Relaxed surfaces of SrY2Si3O10 (P-1)

Miller indices refer to the conventional cell with roughly a = 6.8 Å, b = 6.9 Å, c = 9.3 Å, alpha = 72.4°, beta = 86.4°, gamma = 88.4°. A slab's termination, or an adsorbate's site, needn't be the most stable one. Unless it was free, the lattice is the bulk crystal's, which may come from another functional.

A (100) slab (40 O, 12 Si, 4 Sr and 8 Y atoms), relaxed in r2SCAN+rVV10:
64
Lattice="6.8648 0 0 2.8106 8.8043 0 0 0 29.284" pbc="T T F"
O 5.748 3.455 7.755
O 4.207 8.207 8.223
O 1.21 2.173 8.535
Sr 3.595 3.248 8.644
Si 6.798 3.213 8.896
Si 1.705 0.682 9.09
O 7.609 4.55 9.451
O 3.232 0.992 9.708
O 5.979 6.682 9.728
Y 3.913 6.821 10.051
O 5.955 2.536 10.164
Si 7.247 5.935 10.316
O 8.505 7.002 10.252
O 0.82 0.306 10.444
Y 5.33 0.391 10.511
O 3.525 4.65 10.597
O 6.909 5.469 11.838
O 1.823 2.938 11.919
Si 3.069 3.991 12.007
Y 2.087 0.748 12.26
Y 6.468 3.398 12.262
O 4.211 7.248 12.397
O 4.317 0.08 12.469
O 6.654 1.114 12.637
O 4.287 3.203 12.722
O 2.594 5.186 13.053
Si 5.552 0.363 13.544
Si 3.241 6.605 13.533
O 8.857 7.615 13.908
Sr 6.409 6.666 14.003
O 2.405 0.39 14.388
O 6.387 4.073 14.415
O 5.24 1.122 14.896
O 4.069 6.243 14.869
Sr 4.047 3.65 15.281
O 1.599 2.701 15.376
Si 2.094 1.149 15.74
Si 7.215 3.711 15.751
O 7.862 5.13 16.231
O 0.992 0.397 16.647
O 6.169 7.112 16.562
O 3.329 1.431 16.815
O 6.245 3.068 16.887
Y 5.559 0.763 17.024
Y 3.988 6.918 17.022
Si 7.387 6.325 17.277
O 3.547 4.847 17.446
O 8.633 7.377 17.365
O 6.932 5.666 18.687
Y 2.316 1.12 18.773
O 6.826 1.206 18.84
O 1.951 3.314 19.032
Si 3.21 4.381 18.968
O 4.501 7.78 19.12
Y 6.544 3.494 19.233
O 4.414 0.52 19.576
O 4.477 3.633 19.556
O 2.847 5.766 19.833
Si 5.94 0.829 20.194
Si 3.658 7.103 20.388
Sr 6.861 7.067 20.64
O 9.247 8.143 20.749
O 6.249 2.109 21.061
O 4.709 6.861 21.529

A (100) slab (60 O, 18 Si, 6 Sr and 12 Y atoms), relaxed in r2SCAN+rVV10 with the first 40 atoms held:
96
Lattice="6.8648 0 0 2.8106 8.8043 0 0 0 36.0044" pbc="T T F"
O 8.853 7.583 13.897
Sr 6.385 6.72 13.985
O 2.283 0.405 14.422
O 6.386 4.119 14.42
O 5.363 1.106 14.862
O 4.07 6.196 14.864
Sr 4.071 3.595 15.299
O 1.603 2.732 15.387
Si 7.235 3.746 15.735
Si 2.1 1.187 15.798
O 7.892 5.159 16.227
O 6.242 7.239 16.452
O 1.036 0.482 16.816
O 3.381 1.484 16.786
O 6.245 3.09 16.851
Y 4.066 6.967 16.946
Y 5.556 0.813 17.067
Si 7.434 6.433 17.189
O 8.733 7.407 17.271
O 3.758 4.859 17.425
O 6.894 5.834 18.58
O 1.918 3.286 18.733
Si 3.218 4.261 18.816
Y 2.285 1.076 18.937
Y 6.585 3.727 19.059
O 4.46 0.405 19.218
O 6.805 1.408 19.188
O 4.407 7.603 19.153
O 4.409 3.455 19.552
O 2.759 5.534 19.778
Si 5.741 0.702 20.206
Si 3.416 6.948 20.269
O 9.048 7.961 20.617
Sr 6.58 7.098 20.705
O 2.478 0.783 21.143
O 6.582 4.497 21.141
O 5.558 1.484 21.582
O 4.265 6.574 21.584
Sr 4.267 3.973 22.019
O 1.798 3.11 22.108
O 5.78 3.444 7.745
O 4.228 8.198 8.209
O 1.239 2.166 8.535
Sr 3.627 3.24 8.63
Si 6.828 3.209 8.891
Si 1.736 0.671 9.079
O 7.638 4.55 9.44
O 3.265 0.981 9.689
O 5.981 6.657 9.712
Y 3.919 6.81 10.037
O 5.98 2.541 10.16
Si 7.256 5.927 10.308
O 8.509 7.004 10.254
O 0.855 0.288 10.433
Y 5.352 0.398 10.515
O 3.533 4.631 10.596
O 6.913 5.459 11.829
O 1.822 2.92 11.921
Si 3.075 3.968 12.001
Y 2.079 0.738 12.266
Y 6.47 3.399 12.269
O 4.214 7.229 12.404
O 4.299 0.062 12.486
O 6.635 1.078 12.559
O 4.29 3.176 12.719
O 2.592 5.159 13.044
Si 5.575 0.33 13.514
Si 3.238 6.571 13.527
Si 2.266 1.559 22.49
Si 7.414 4.122 22.478
O 8.059 5.535 22.96
O 6.361 7.517 23.285
O 1.206 0.811 23.446
O 3.542 1.828 23.518
O 6.438 3.464 23.601
Y 5.762 1.152 23.738
Y 4.181 7.295 23.735
Si 7.577 6.726 24.003
O 8.83 7.773 24.084
O 3.738 5.234 24.176
O 7.118 6.062 25.409
Y 2.489 1.492 25.489
O 6.986 1.601 25.572
Si 3.395 4.766 25.697
O 2.143 3.689 25.75
O 4.671 8.152 25.844
Y 6.732 3.883 25.967
O 4.576 0.908 26.315
O 4.67 4.037 26.292
O 3.013 6.144 26.565
Si 6.105 1.219 26.926
Si 3.823 7.484 27.114
Sr 7.024 7.454 27.374
O 9.413 8.528 27.469
O 6.423 2.495 27.795
O 4.872 7.249 28.259
